Relaxed structures: Pnma SrZrO3(010) on P63/mmc CuAlO2(10-10)

2 cells of SrZrO3(010) on 2 of CuAlO2(10-10), with [100] along [1-210]; the film is strained by −2.3% and −2.7% in the plane and +2.0% along its normal. The learned potential PET-MAD placed the film on the substrate, for up to three pairs of terminations. DFT then relaxed up to 6 Å on each side of the interface, with the rest of the substrate held and the rest of the film rigid, and the same atoms of each slab alone.

The interface (32 Al, 32 Cu, 124 O, 20 Sr and 20 Zr atoms), relaxed in r2SCAN+rVV10:
228
Lattice="5.667 0 0 0 11.297 0 0 0 53.76" pbc="T T F"
O 0 0.961 7.107
O 2.833 0.961 7.107
Cu 0 2.819 7.078
Cu 2.834 2.819 7.078
O 2.831 4.678 7.109
O 5.665 4.678 7.109
Al 1.416 0.203 7.926
Al 4.25 0.203 7.926
Al 1.415 5.437 7.925
Al 4.249 5.437 7.925
O 2.831 6.596 8.635
O 5.665 6.596 8.635
O 2.833 10.343 8.637
O 5.666 10.343 8.637
Cu 2.831 8.469 8.735
Cu 5.665 8.469 8.735
O 1.417 0.965 9.613
O 4.251 0.965 9.613
Cu 1.416 2.822 9.611
Cu 4.249 2.822 9.611
O 1.416 4.679 9.614
O 4.249 4.679 9.614
Al 2.833 5.67 10.371
Al 5.666 5.67 10.371
Al 0 11.273 10.372
Al 2.833 11.273 10.372
O 1.416 6.624 11.184
O 4.25 6.624 11.184
Cu 1.418 8.472 11.176
Cu 4.251 8.472 11.176
O 1.417 10.319 11.186
O 4.251 10.319 11.186
O 0 0.956 12.017
O 2.834 0.956 12.017
Cu 0.001 2.824 12.014
Cu 2.834 2.824 12.014
O 2.833 4.691 12.017
O 5.666 4.691 12.017
Al 1.417 0 12.834
Al 4.25 0 12.834
Al 1.417 5.649 12.834
Al 4.25 5.649 12.834
O 0 6.611 13.652
O 2.834 6.611 13.652
Cu 0 8.473 13.652
Cu 2.834 8.473 13.652
O 0 10.334 13.652
O 2.834 10.334 13.652
O 1.417 0.963 14.47
O 4.25 0.963 14.47
Cu 1.417 2.824 14.47
Cu 4.25 2.824 14.47
O 1.417 4.686 14.47
O 4.25 4.686 14.47
Al 0 0 15.288
Al 2.834 0 15.288
Al 0 5.649 15.288
Al 2.834 5.649 15.288
O 1.417 6.611 16.106
O 4.25 6.611 16.106
Cu 1.417 8.473 16.106
Cu 4.25 8.473 16.106
O 1.417 10.334 16.106
O 4.25 10.334 16.106
O 0 0.963 16.924
O 2.834 0.963 16.924
Cu 0 2.824 16.924
Cu 2.834 2.824 16.924
O 0 4.686 16.924
O 2.834 4.686 16.924
Al 1.417 0 17.742
Al 4.25 0 17.742
Al 1.417 5.649 17.742
Al 4.25 5.649 17.742
O 0 6.611 18.56
O 2.834 6.611 18.56
Cu 0 8.473 18.56
Cu 2.834 8.473 18.56
O 0 10.334 18.56
O 2.834 10.334 18.56
O 1.417 0.963 19.378
O 4.25 0.963 19.378
Cu 1.417 2.824 19.378
Cu 4.25 2.824 19.378
O 1.417 4.686 19.378
O 4.25 4.686 19.378
Al 0 0 20.196
Al 2.834 0 20.196
Al 0 5.649 20.196
Al 2.834 5.649 20.196
O 1.412 6.614 20.994
O 4.257 6.615 20.994
Cu 1.406 8.479 20.995
Cu 4.261 8.477 20.997
O 1.414 10.343 21.026
O 4.252 10.338 21.024
O 5.661 0.978 21.848
Cu 0 2.827 21.837
Cu 2.833 2.823 21.838
O 0.002 4.675 21.832
O 2.838 4.679 21.833
O 2.837 0.966 21.857
Al 1.4 5.644 22.642
Al 4.276 5.658 22.635
Al 1.392 0.033 22.691
Al 4.273 0.005 22.68
O 2.831 6.653 23.329
Cu 2.792 8.501 23.333
O 0.014 6.619 23.425
Cu 0.057 8.497 23.399
O 2.826 10.345 23.46
O 0.005 10.364 23.502
Cu 4.183 2.851 24.243
Cu 1.466 2.874 24.281
O 4.227 4.694 24.337
O 1.436 1.017 24.355
O 4.213 0.997 24.381
O 1.451 4.73 24.353
Al 2.858 5.87 24.961
Al 2.848 11.2 25.074
Al 5.645 5.652 25.249
Al 5.639 0.255 25.383
Cu 4.269 8.522 25.428
O 4.231 6.716 25.714
O 1.465 6.721 25.791
Cu 1.425 8.639 25.877
O 4.248 10.345 25.968
O 1.455 10.555 26.069
O 5.648 1.466 26.842
O 0.056 4.715 26.913
O 2.906 1.869 27.71
Zr 4.416 3.198 27.663
Zr 1.502 6.171 27.866
Zr 1.476 0.43 28.035
O 2.977 4.661 27.98
Zr 4.303 9.079 28.005
O 0.06 7.595 28.1
O 2.851 7.582 28.155
O 0.03 10.4 28.61
O 2.862 10.406 28.609
O 4.741 3.135 29.645
Sr 4.33 6.183 29.745
O 1.243 5.986 29.946
Sr 1.469 8.824 29.941
O 1.317 1.024 29.998
Sr 1.741 3.417 29.989
Sr 4.358 0.533 30.051
O 4.266 8.625 30.089
O 3.279 4.992 31.685
O 0.382 10.068 31.832
O 3.201 10.675 31.862
Zr 1.472 0.464 32.048
O 0.521 4.263 31.994
Zr 4.396 3.348 32.1
Zr 1.469 6.07 32.066
Zr 4.302 8.946 32.054
O 2.704 2.183 32.18
O 5.493 7.225 32.331
O 2.626 7.749 32.323
O 5.448 1.594 32.372
O 1.607 0.096 34.148
Sr 4.166 0.497 34.146
Sr 1.329 3.264 34.145
O 4.421 3.655 34.147
O 1.607 5.745 34.148
Sr 4.166 6.146 34.146
Sr 1.329 8.912 34.145
O 4.421 9.303 34.147
O 5.476 1.603 35.944
O 5.476 7.251 35.944
O 2.642 2.157 35.953
O 2.642 7.806 35.953
Zr 1.502 0.469 36.237
Zr 4.337 3.293 36.237
Zr 1.502 6.117 36.237
Zr 4.337 8.941 36.237
O 0.36 4.429 36.525
O 3.193 4.981 36.533
O 0.36 10.078 36.525
O 3.193 10.629 36.533
Sr 4.505 0.439 38.328
O 1.398 0.839 38.329
O 4.253 2.931 38.329
Sr 1.676 3.32 38.327
Sr 4.505 6.087 38.328
O 1.398 6.488 38.329
O 4.253 8.579 38.329
Sr 1.676 8.968 38.327
O 0.364 4.427 40.136
O 3.196 4.982 40.127
O 0.364 10.076 40.136
O 3.196 10.631 40.127
Zr 1.503 0.467 40.419
Zr 4.336 3.293 40.418
Zr 1.503 6.116 40.419
Zr 4.336 8.941 40.418
O 5.48 1.605 40.716
O 2.645 2.156 40.708
O 5.48 7.253 40.716
O 2.645 7.804 40.708
O 1.592 0.13 42.498
Sr 4.169 0.481 42.495
Sr 1.335 3.28 42.491
O 4.421 3.63 42.498
O 1.592 5.779 42.498
Sr 4.169 6.13 42.495
Sr 1.335 8.928 42.491
O 4.421 9.278 42.498
O 5.403 1.539 44.386
O 2.569 2.221 44.387
O 5.403 7.187 44.386
O 2.569 7.869 44.387
Zr 1.503 0.454 44.628
Zr 4.337 3.306 44.627
Zr 1.503 6.103 44.628
Zr 4.337 8.954 44.627
O 0.434 4.347 44.816
O 3.266 5.061 44.822
O 0.434 9.995 44.816
O 3.266 10.71 44.822
Sr 4.502 0.562 46.572
Sr 1.668 3.199 46.568
Sr 4.502 6.21 46.572
Sr 1.668 8.848 46.568
O 1.366 0.748 46.676
O 4.202 3.012 46.677
O 1.366 6.397 46.676
O 4.202 8.661 46.677

The strained slab of Pnma SrZrO3(010) alone (60 O, 20 Sr and 20 Zr atoms), relaxed in r2SCAN+rVV10:
100
Lattice="5.667 0 0 0 11.297 0 0 0 32" pbc="T T F"
O 5.508 1.604 6.477
O 2.673 2.125 6.476
O 5.507 7.252 6.473
O 2.674 7.773 6.48
Zr 1.54 0.526 6.818
Zr 4.373 3.202 6.817
Zr 1.538 6.175 6.817
Zr 4.374 8.851 6.818
O 0.233 4.537 7.062
O 3.065 4.838 7.062
O 0.234 10.186 7.063
O 3.067 10.487 7.063
Sr 4.502 0.376 8.718
Sr 1.667 3.354 8.719
Sr 4.5 6.023 8.717
Sr 1.668 9.002 8.72
O 1.447 0.85 8.803
O 4.282 2.879 8.802
O 1.445 6.498 8.803
O 4.284 8.526 8.803
O 0.372 4.416 10.586
O 3.205 4.96 10.577
O 0.371 10.065 10.586
O 3.204 10.608 10.576
Zr 1.512 0.454 10.899
Zr 4.343 3.275 10.898
Zr 1.512 6.102 10.899
Zr 4.344 8.924 10.898
O 5.499 1.595 11.202
O 2.664 2.134 11.199
O 5.5 7.244 11.203
O 2.664 7.783 11.198
O 1.617 0.082 12.97
Sr 4.176 0.483 12.968
Sr 1.339 3.25 12.967
O 4.431 3.641 12.969
O 1.617 5.731 12.97
Sr 4.176 6.132 12.968
Sr 1.339 8.899 12.967
O 4.431 9.29 12.969
O 5.486 1.589 14.766
O 2.652 2.143 14.775
O 5.486 7.237 14.766
O 2.652 7.792 14.775
Zr 1.512 0.455 15.059
Zr 4.347 3.279 15.059
Zr 1.512 6.103 15.059
Zr 4.347 8.928 15.059
O 0.37 4.416 15.347
O 0.37 10.064 15.347
O 3.203 4.967 15.355
O 3.203 10.616 15.355
Sr 4.515 0.425 17.15
Sr 1.686 3.306 17.149
Sr 4.515 6.074 17.15
Sr 1.686 8.954 17.149
O 1.408 0.825 17.151
O 4.263 2.917 17.151
O 1.408 6.474 17.151
O 4.263 8.565 17.151
O 3.206 4.968 18.949
O 3.206 10.617 18.949
O 0.373 4.413 18.958
O 0.373 10.062 18.958
Zr 1.513 0.454 19.241
Zr 4.346 3.279 19.24
Zr 1.513 6.102 19.241
Zr 4.346 8.927 19.24
O 5.489 1.591 19.538
O 2.655 2.142 19.53
O 5.489 7.239 19.538
O 2.655 7.79 19.53
O 1.602 0.116 21.32
Sr 4.179 0.467 21.317
Sr 1.345 3.266 21.314
O 4.43 3.616 21.32
O 1.602 5.765 21.32
Sr 4.179 6.116 21.317
Sr 1.345 8.914 21.314
O 4.43 9.265 21.32
O 5.413 1.525 23.209
O 2.579 2.207 23.209
O 5.413 7.173 23.209
O 2.579 7.855 23.209
Zr 4.347 3.292 23.449
Zr 4.347 8.94 23.449
Zr 1.513 0.44 23.45
Zr 1.513 6.089 23.45
O 0.444 4.333 23.638
O 3.276 5.047 23.644
O 0.444 9.982 23.638
O 3.276 10.696 23.644
Sr 4.512 0.548 25.394
Sr 1.678 3.185 25.39
Sr 4.512 6.196 25.394
Sr 1.678 8.834 25.39
O 1.376 0.735 25.498
O 4.212 2.998 25.499
O 1.376 6.383 25.498
O 4.212 8.647 25.499

The interface (32 Al, 32 Cu, 124 O, 20 Sr and 20 Zr atoms), relaxed in r2SCAN+rVV10:
228
Lattice="5.667 0 0 0 11.297 0 0 0 53.76" pbc="T T F"
O 0 0.961 6.717
O 2.833 0.961 6.717
Cu 0 2.819 6.688
Cu 2.834 2.819 6.688
O 2.831 4.678 6.719
O 5.665 4.678 6.719
Al 1.416 0.203 7.536
Al 4.25 0.203 7.536
Al 1.415 5.437 7.535
Al 4.249 5.437 7.535
O 2.831 6.596 8.245
O 5.665 6.596 8.245
O 2.833 10.343 8.247
O 5.666 10.343 8.247
Cu 2.831 8.469 8.345
Cu 5.665 8.469 8.345
O 1.417 0.965 9.223
O 4.251 0.965 9.223
Cu 1.416 2.822 9.221
Cu 4.249 2.822 9.221
O 1.416 4.679 9.224
O 4.249 4.679 9.224
Al 2.833 5.67 9.981
Al 5.666 5.67 9.981
Al 0 11.273 9.982
Al 2.833 11.273 9.982
O 1.416 6.624 10.795
O 4.25 6.624 10.795
Cu 1.418 8.472 10.786
Cu 4.251 8.472 10.786
O 1.417 10.319 10.796
O 4.251 10.319 10.796
O 0 0.956 11.627
O 2.834 0.956 11.627
Cu 0.001 2.824 11.624
Cu 2.834 2.824 11.624
O 2.833 4.691 11.627
O 5.666 4.691 11.627
Al 1.417 0 12.444
Al 4.25 0 12.444
Al 1.417 5.649 12.444
Al 4.25 5.649 12.444
O 0 6.611 13.262
O 2.834 6.611 13.262
Cu 0 8.473 13.262
Cu 2.834 8.473 13.262
O 0 10.334 13.262
O 2.834 10.334 13.262
O 1.417 0.963 14.08
O 4.25 0.963 14.08
Cu 1.417 2.824 14.08
Cu 4.25 2.824 14.08
O 1.417 4.686 14.08
O 4.25 4.686 14.08
Al 0 0 14.898
Al 2.834 0 14.898
Al 0 5.649 14.898
Al 2.834 5.649 14.898
O 1.417 6.611 15.716
O 4.25 6.611 15.716
Cu 1.417 8.473 15.716
Cu 4.25 8.473 15.716
O 1.417 10.334 15.716
O 4.25 10.334 15.716
O 0 0.963 16.534
O 2.834 0.963 16.534
Cu 0 2.824 16.534
Cu 2.834 2.824 16.534
O 0 4.686 16.534
O 2.834 4.686 16.534
Al 1.417 0 17.352
Al 4.25 0 17.352
Al 1.417 5.649 17.352
Al 4.25 5.649 17.352
O 0 6.611 18.17
O 2.834 6.611 18.17
Cu 0 8.473 18.17
Cu 2.834 8.473 18.17
O 0 10.334 18.17
O 2.834 10.334 18.17
O 1.417 0.963 18.988
O 4.25 0.963 18.988
Cu 1.417 2.824 18.988
Cu 4.25 2.824 18.988
O 1.417 4.686 18.988
O 4.25 4.686 18.988
Al 0 0 19.806
Al 2.834 0 19.806
Al 0 5.649 19.806
Al 2.834 5.649 19.806
O 1.419 6.604 20.617
O 4.25 6.609 20.62
Cu 1.42 8.474 20.626
Cu 4.25 8.476 20.625
O 1.419 10.344 20.627
O 4.25 10.342 20.631
O 2.841 4.673 21.449
O 5.663 4.672 21.448
O 2.839 0.976 21.456
O 5.664 0.976 21.456
Cu 2.84 2.825 21.454
Cu 5.664 2.824 21.452
Al 1.422 0.036 22.27
Al 4.248 0.023 22.277
Al 1.422 5.617 22.254
Al 4.25 5.635 22.26
O 0.016 6.62 23.006
O 2.825 6.621 23.025
Cu 0.027 8.479 23.006
Cu 2.817 8.481 23.023
O 0.014 10.337 23.035
O 2.824 10.34 23.059
Cu 1.418 2.831 23.883
Cu 4.253 2.832 23.902
O 1.421 4.694 23.947
O 1.419 0.967 23.97
O 4.252 0.966 24.008
O 4.252 4.698 24.001
Al 0.013 5.844 24.668
Al 2.834 5.857 24.709
Al 0.006 11.125 24.697
Al 2.833 11.127 24.746
Cu 4.293 8.497 25.276
O 4.273 6.681 25.41
O 4.267 10.311 25.484
O 1.407 6.494 25.608
O 1.402 10.476 25.651
Cu 1.279 8.496 26.026
O 0.912 8.286 28.001
Sr 1.157 0.224 28.122
O 3.662 0.574 28.058
O 0.903 2.771 28.051
O 3.702 5.819 28.109
Sr 3.994 2.982 28.167
Sr 1.166 5.787 28.166
Sr 3.966 8.398 28.205
O 2.736 9.675 29.845
O 5.548 10.319 29.832
O 2.786 3.955 30.034
O 5.625 4.712 29.996
Zr 3.818 0.138 30.061
Zr 1.003 2.944 30.13
Zr 1 8.62 30.12
Zr 3.839 5.711 30.157
O 2.114 6.877 30.334
O 4.929 7.493 30.321
O 2.049 1.176 30.379
O 4.92 1.859 30.36
Sr 0.814 0.153 32.245
Sr 0.851 5.766 32.242
Sr 3.681 8.582 32.229
O 1.071 8.933 32.207
O 3.916 11.079 32.22
Sr 3.663 2.902 32.259
O 1.066 3.262 32.251
O 3.913 5.427 32.258
O 2.139 1.249 34.031
O 4.972 1.803 34.04
O 2.139 6.897 34.031
O 4.972 7.452 34.04
Zr 3.832 0.115 34.324
Zr 1 2.939 34.324
Zr 3.832 5.763 34.324
Zr 1 8.587 34.324
O 2.69 4.075 34.611
O 5.523 4.627 34.62
O 2.69 9.724 34.611
O 5.523 10.275 34.62
Sr 1.169 0.085 36.414
O 3.728 0.485 36.416
O 0.916 2.577 36.416
Sr 4.006 2.966 36.414
Sr 1.169 5.733 36.414
O 3.728 6.134 36.416
O 0.916 8.225 36.416
Sr 4.006 8.614 36.414
O 2.694 4.073 38.223
O 5.526 4.628 38.214
O 2.694 9.722 38.223
O 5.526 10.277 38.214
Zr 3.833 0.113 38.506
Zr 0.999 2.939 38.505
Zr 3.833 5.762 38.506
Zr 0.999 8.587 38.505
O 2.143 1.25 38.803
O 4.975 1.802 38.794
O 2.143 6.899 38.803
O 4.975 7.45 38.794
Sr 0.829 0.143 40.597
Sr 3.659 2.91 40.596
O 1.085 3.301 40.597
O 3.937 5.391 40.598
Sr 0.829 5.792 40.597
Sr 3.659 8.559 40.596
O 1.085 8.95 40.597
O 3.937 11.039 40.598
O 2.139 1.249 42.394
O 4.972 1.803 42.404
O 2.139 6.897 42.394
O 4.972 7.452 42.404
Zr 3.829 0.112 42.676
Zr 0.995 2.94 42.676
Zr 3.829 5.761 42.676
Zr 0.995 8.588 42.676
O 2.699 4.066 42.975
O 5.533 4.634 42.983
O 2.699 9.715 42.975
O 5.533 10.282 42.983
Sr 1.151 0.046 44.849
O 3.76 0.491 44.768
O 0.932 2.56 44.767
Sr 3.984 3.009 44.847
Sr 1.151 5.695 44.849
O 3.76 6.139 44.768
O 0.932 8.208 44.767
Sr 3.984 8.657 44.847
O 2.567 4.181 46.529
O 5.398 4.514 46.523
O 2.567 9.83 46.529
O 5.398 10.163 46.523
Zr 3.854 0.184 46.758
Zr 1.021 2.866 46.757
Zr 3.854 5.833 46.758
Zr 1.021 8.514 46.757
O 2.142 1.249 47.063
O 4.978 1.798 47.069
O 2.142 6.897 47.063
O 4.978 7.447 47.069

The strained slab of Pnma SrZrO3(010) alone (60 O, 20 Sr and 20 Zr atoms), relaxed in r2SCAN+rVV10:
100
Lattice="5.667 0 0 0 11.297 0 0 0 33.6" pbc="T T F"
O 3.718 0.387 7.296
O 0.89 2.664 7.297
O 3.721 6.028 7.297
O 0.886 8.304 7.296
Sr 1.172 0.207 7.411
Sr 4.006 2.844 7.414
Sr 1.172 5.849 7.411
Sr 4.008 8.488 7.413
O 2.778 3.986 9.162
O 5.61 4.704 9.157
O 2.776 9.636 9.156
O 5.608 10.351 9.151
Zr 3.844 0.094 9.347
Zr 1.011 2.95 9.35
Zr 3.844 5.742 9.349
Zr 1.011 8.598 9.347
O 2.082 1.184 9.584
O 4.916 1.859 9.583
O 2.082 6.832 9.583
O 4.915 7.508 9.584
Sr 0.842 0.127 11.48
Sr 3.677 2.917 11.482
O 1.084 3.269 11.469
O 3.923 5.425 11.469
Sr 0.843 5.776 11.48
Sr 3.678 8.566 11.482
O 1.083 8.918 11.467
O 3.923 11.073 11.468
O 2.148 1.245 13.264
O 4.981 1.799 13.273
O 2.148 6.893 13.264
O 4.981 7.448 13.273
Zr 3.841 0.11 13.557
Zr 1.009 2.935 13.557
Zr 3.841 5.759 13.557
Zr 1.009 8.583 13.557
O 2.699 4.071 13.845
O 2.699 9.72 13.845
O 5.532 4.623 13.853
O 5.532 10.271 13.853
Sr 1.178 0.081 15.648
O 3.737 0.481 15.649
O 0.925 2.573 15.649
Sr 4.015 2.962 15.647
Sr 1.178 5.729 15.648
O 3.737 6.13 15.649
O 0.925 8.221 15.649
Sr 4.015 8.61 15.647
O 5.535 4.624 17.447
O 5.535 10.273 17.447
O 2.703 4.069 17.456
O 2.703 9.718 17.456
Zr 3.842 0.109 17.739
Zr 1.008 2.935 17.738
Zr 3.842 5.758 17.739
Zr 1.008 8.583 17.738
O 2.152 1.246 18.036
O 4.984 1.798 18.027
O 2.152 6.895 18.036
O 4.984 7.446 18.027
Sr 0.838 0.139 19.83
Sr 3.668 2.906 19.829
O 1.093 3.297 19.831
O 3.946 5.387 19.831
Sr 0.838 5.788 19.83
Sr 3.668 8.554 19.829
O 1.093 8.945 19.831
O 3.946 11.035 19.831
O 2.148 1.245 21.628
O 4.981 1.799 21.637
O 2.148 6.893 21.628
O 4.981 7.448 21.637
Zr 3.838 0.108 21.909
Zr 1.004 2.936 21.909
Zr 3.838 5.757 21.909
Zr 1.004 8.584 21.909
O 2.708 4.062 22.208
O 5.542 4.63 22.216
O 2.708 9.711 22.208
O 5.542 10.278 22.216
O 3.769 0.487 24.001
O 0.94 2.555 24
O 3.769 6.135 24.001
O 0.94 8.204 24
Sr 1.159 0.042 24.082
Sr 3.993 3.005 24.08
Sr 1.159 5.691 24.082
Sr 3.993 8.653 24.08
O 2.575 4.177 25.762
O 5.407 4.51 25.756
O 2.575 9.826 25.762
O 5.407 10.159 25.756
Zr 3.863 0.18 25.991
Zr 1.03 2.862 25.99
Zr 3.863 5.829 25.991
Zr 1.03 8.51 25.99
O 2.151 1.245 26.297
O 4.986 1.794 26.302
O 2.151 6.893 26.297
O 4.986 7.443 26.302
